Relaxed surfaces of Ta2TiON4 (Pmma)

Miller indices refer to the conventional cell with roughly a = 10.1 Å, b = 3.9 Å, c = 10.0 Å. A slab's termination, or an adsorbate's site, needn't be the most stable one. Unless it was free, the lattice is the bulk crystal's, which may come from another functional.

A (001) slab (32 N, 8 O, 16 Ta and 8 Ti atoms), relaxed in r2SCAN:
64
Lattice="3.8778 0 0 0 10.1627 0 0 0 34.0381" pbc="T T F"
O 0 6.159 7.493
O 0 9.085 7.493
Ti 0 0.454 8.579
Ti 0 4.628 8.579
Ta 0 7.622 8.705
N 1.939 0.717 8.856
N 1.939 4.364 8.856
N 0 2.541 9.256
N 1.939 7.622 9.46
Ta 1.939 2.541 9.893
N 0 5.814 10.088
N 0 9.43 10.088
Ta 1.939 5.693 10.671
Ta 1.939 9.552 10.671
N 1.939 1.207 11.528
N 1.939 3.874 11.528
N 1.939 6.313 12.503
N 1.939 8.931 12.503
Ta 1.939 0.591 13.381
Ta 1.939 4.49 13.381
N 0 0.755 13.995
N 0 4.327 13.995
Ta 1.939 7.622 14.102
N 1.939 2.541 14.477
N 0 7.622 14.74
Ta 0 2.541 15.102
N 1.939 5.817 15.158
N 1.939 9.427 15.158
Ti 0 5.724 15.607
Ti 0 9.52 15.607
O 0 1.195 16.585
O 0 3.886 16.585
O 0 6.276 17.454
O 0 8.968 17.454
Ti 0 0.643 18.431
Ti 0 4.438 18.431
N 1.939 0.736 18.88
N 1.939 4.345 18.88
Ta 0 7.622 18.936
N 0 2.541 19.298
N 1.939 7.622 19.561
Ta 1.939 2.541 19.936
N 0 5.836 20.043
N 0 9.408 20.043
Ta 1.939 5.673 20.658
Ta 1.939 9.571 20.658
N 1.939 1.231 21.535
N 1.939 3.85 21.535
N 1.939 6.289 22.51
N 1.939 8.955 22.51
Ta 1.939 0.611 23.367
Ta 1.939 4.47 23.367
N 0 0.732 23.95
N 0 4.349 23.95
Ta 1.939 7.622 24.145
N 1.939 2.541 24.578
N 0 7.622 24.782
N 1.939 5.799 25.182
N 1.939 9.445 25.182
Ta 0 2.541 25.333
Ti 0 5.535 25.46
Ti 0 9.709 25.46
O 0 1.078 26.545
O 0 4.004 26.545

A (011) slab (48 N, 12 O, 24 Ta and 12 Ti atoms), relaxed in r2SCAN:
96
Lattice="10.1627 0 0 0 10.7267 0 0 0 24.4" pbc="T T F"
N 5.881 4.051 7.489
N 9.363 4.051 7.489
N 5.837 9.518 7.463
N 9.407 9.518 7.463
N 2.541 3.39 7.836
N 2.541 8.849 7.798
Ta 7.622 8.677 7.987
Ta 7.622 3.224 8.053
Ti 0.663 2.786 8.215
Ti 4.418 2.786 8.215
Ta 0.602 8.138 8.19
Ta 4.479 8.138 8.19
O 6.29 1.69 8.386
O 8.954 1.69 8.386
N 6.324 7.131 8.4
N 8.92 7.131 8.4
N 1.204 6.235 8.634
N 3.877 6.235 8.634
O 1.186 0.889 8.665
O 3.895 0.889 8.665
Ti 5.732 0.043 9.006
Ti 9.512 0.043 9.006
Ta 5.654 5.437 8.964
Ta 9.59 5.437 8.964
Ta 2.541 4.821 9.239
Ta 2.541 10.287 9.218
N 7.622 9.865 9.473
N 7.622 4.322 9.569
N 0.718 3.758 9.746
N 4.364 3.758 9.746
N 0.713 9.221 9.728
N 4.368 9.221 9.728
N 5.828 0.358 11.059
N 9.416 0.358 11.059
N 5.842 5.609 11.071
N 9.402 5.609 11.071
N 2.541 4.936 11.336
N 2.541 10.444 11.274
Ta 7.622 10.084 11.523
Ta 7.622 4.595 11.574
Ti 0.646 4.132 11.731
Ti 4.435 4.132 11.731
Ta 0.561 9.473 11.767
Ta 4.52 9.473 11.767
O 6.273 3.219 12.093
O 8.971 3.219 12.093
N 6.304 8.616 12.083
N 8.94 8.616 12.083
O 1.191 2.388 12.307
O 3.89 2.388 12.307
N 1.222 7.718 12.317
N 3.859 7.718 12.317
Ta 5.642 6.861 12.633
Ta 9.602 6.861 12.633
Ti 5.727 1.475 12.668
Ti 9.517 1.475 12.668
Ta 2.541 1.012 12.826
Ta 2.541 6.25 12.877
N 7.622 0.671 13.064
N 7.622 5.89 13.126
N 0.747 5.249 13.341
N 4.335 5.249 13.341
N 0.761 10.725 13.329
N 4.321 10.725 13.329
N 5.799 1.849 14.654
N 9.445 1.849 14.654
N 5.794 7.113 14.672
N 9.45 7.113 14.672
N 2.541 1.285 14.831
N 2.541 6.469 14.927
Ta 7.622 0.787 15.161
Ta 7.622 6.047 15.182
Ta 0.573 0.171 15.436
Ta 4.509 0.171 15.436
Ti 0.651 5.565 15.394
Ti 4.431 5.565 15.394
O 6.267 4.718 15.735
O 8.977 4.718 15.735
N 6.285 10.099 15.766
N 8.959 10.099 15.766
O 1.209 3.917 16.014
O 3.872 3.917 16.014
N 1.242 9.204 16
N 3.839 9.204 16
Ti 5.744 2.821 16.185
Ti 9.5 2.821 16.185
Ta 5.683 8.196 16.21
Ta 9.561 8.196 16.21
Ta 2.541 2.383 16.347
Ta 2.541 7.657 16.413
N 7.622 2.217 16.564
N 7.622 7.485 16.602
N 0.799 1.556 16.911
N 4.282 1.556 16.911
N 0.756 6.816 16.937
N 4.326 6.816 16.937

A (201) slab (48 N, 12 O, 24 Ta and 12 Ti atoms), relaxed in r2SCAN:
96
Lattice="3.8778 0 0 0 22.4362 0 0 0 28.8495" pbc="T T F"
N 1.939 6.62 7.429
Ti 0 7.118 7.833
N 0 0.585 8.221
O 0 19.257 8.45
N 1.939 13.528 8.603
Ta 1.939 1.015 8.745
Ta 1.939 5.044 8.777
N 1.939 16.911 8.753
N 1.939 3.089 8.888
O 0 8.534 8.906
N 0 5.602 8.982
Ti 0 21.017 8.959
Ta 0 17.413 9.135
N 1.939 21.394 9.187
N 0 11.33 9.662
Ta 1.939 12.052 9.796
Ta 1.939 14.946 9.85
N 0 15.553 10.12
Ta 0 9.597 10.581
N 1.939 1.149 10.696
N 1.939 5.243 10.731
O 0 18.038 10.936
N 1.939 9.984 11.005
N 0 21.031 10.971
Ta 1.939 3.053 11.061
Ti 0 5.703 11.098
N 1.939 13.318 11.191
O 0 7.488 11.332
Ta 1.939 21.562 11.265
N 0 3.502 11.458
N 1.939 15.866 11.99
Ti 0 16.204 12.096
Ti 0 19.342 12.304
N 1.939 19.825 12.378
N 0 9.652 12.803
O 0 5.655 13.064
Ta 1.939 14.062 13.076
N 1.939 22.425 13.117
N 1.939 3.169 13.233
Ta 1.939 10.126 13.242
Ti 0 7.693 13.357
N 0 14.633 13.382
O 0 17.711 13.438
Ta 0 3.752 13.539
N 1.939 12.052 13.563
N 1.939 7.949 13.656
N 0 20.206 14.224
Ta 1.939 20.806 14.325
Ta 1.939 1.34 14.525
N 0 1.94 14.626
N 1.939 14.197 15.194
N 1.939 10.094 15.287
Ta 0 18.394 15.31
O 0 4.435 15.412
N 0 7.513 15.467
Ti 0 14.454 15.492
Ta 1.939 12.021 15.607
N 1.939 18.977 15.617
N 1.939 22.157 15.732
Ta 1.939 8.084 15.773
O 0 16.491 15.786
N 0 12.494 16.046
N 1.939 2.321 16.471
Ti 0 2.804 16.546
Ti 0 5.942 16.753
N 1.939 6.28 16.859
N 0 18.644 17.391
O 0 14.658 17.518
Ta 1.939 0.584 17.585
N 1.939 8.828 17.659
N 1.939 12.162 17.844
Ti 0 16.443 17.751
Ta 1.939 19.093 17.789
N 0 1.115 17.878
O 0 4.108 17.913
N 1.939 16.903 18.119
N 1.939 20.997 18.153
Ta 0 12.549 18.269
N 0 6.593 18.729
Ta 1.939 7.2 18.999
Ta 1.939 10.094 19.054
N 0 10.816 19.188
N 1.939 0.752 19.663
Ta 0 4.733 19.715
Ti 0 1.129 19.891
O 0 13.612 19.943
N 0 16.545 19.867
N 1.939 19.057 19.962
N 1.939 5.235 20.096
Ta 1.939 17.102 20.072
Ta 1.939 21.131 20.104
N 1.939 8.618 20.246
O 0 2.889 20.399
N 0 21.561 20.628
Ti 0 15.028 21.017
N 1.939 15.526 21.42
